Relaxed structures from a DFT study of the gas-phase reaction WF6 + cyclo[OSiH2OSiH2OSiH2OSiH2] → W(OSiH2OSiH2OSiH2OSiH2F)F5; second reactant: a molecular model of a siloxane ring of four Si, surface modeled: silica

They can include metastable forms and fragments. Learned potentials proposed many of the starting structures.

A free molecule (6 F, 8 H, 4 O, 4 Si and 1 W atoms, singlet), relaxed in ωB97X-D3(BJ):
23
pbc="F F F"
W -1.526 -0.806 2.052
F -2.797 -1.727 1.082
F -0.359 0.194 3.08
F -1.616 -2.079 3.384
F -2.909 0.101 2.894
F -1.541 0.539 0.77
O -0.156 -1.661 1.224
Si 1.194 -2.287 0.458
H 1.089 -3.751 0.608
H 2.372 -1.722 1.138
O 1.129 -1.907 -1.107
Si 1.071 -0.776 -2.288
H 1.046 -1.505 -3.572
H 2.256 0.107 -2.185
O -0.294 0.101 -2.142
Si -0.798 1.656 -2.087
H -0.571 2.294 -3.403
H -2.224 1.672 -1.714
O 0.093 2.493 -0.997
Si 0.918 2.36 0.39
H 0.086 2.702 1.557
H 2.147 3.174 0.302
F 1.392 0.828 0.558
